Relaxed point defects in ScHf4Ti4N11 (C2/m)

Each is one defect in a periodic cell, named by the atoms that it adds and removes. Nearby atoms may have rearranged, and its site needn't be the most stable one. Unless it was free, the lattice is the bulk crystal's, which may come from another functional.

One interstitial He atom (HeHf8N22Sc2Ti8), relaxed in r2SCAN with the lattice free:
41
Lattice="-0.0018 6.1781 0.0006 -2.1824 0.0013 7.3109 8.159 1.5428 7.3286" pbc="T T T"
N 1.115 3.087 1.893
N 1.109 6.181 1.891
Ti 0.127 1.543 2.641
Ti 0.125 4.635 2.645
Hf 2.744 3.088 3.176
Hf 2.749 6.177 3.17
N -1.052 3.088 3.661
N -1.051 6.18 3.661
N 1.588 1.546 4.338
N 1.591 4.632 4.343
N 4.142 6.176 4.936
N 4.171 3.087 4.971
Hf 0.412 3.088 5.47
Hf 0.413 6.177 5.471
Ti 3.151 1.548 6.068
Ti 3.15 4.627 6.066
N -0.905 1.544 6.234
N -0.906 4.634 6.233
He 5.629 6.179 6.653
N 2.004 3.091 6.843
N 2.005 6.181 6.844
Sc -2.134 3.088 7.32
Sc -2.136 6.181 7.319
N 4.046 1.545 7.787
N 4.045 4.628 7.787
N 6.961 3.089 8.413
Ti 2.893 3.091 8.546
Ti 2.9 6.179 8.54
N 6.985 6.177 8.453
Hf 5.641 1.548 9.179
Hf 5.64 4.632 9.179
N 1.883 1.548 9.657
N 1.882 4.632 9.657
N 4.466 3.088 10.297
N 4.468 6.177 10.298
Hf 3.307 1.546 11.445
Hf 3.306 4.632 11.445
Ti 5.93 3.089 12.007
Ti 5.926 6.178 12.007
N 4.943 1.547 12.745
N 4.942 4.63 12.745
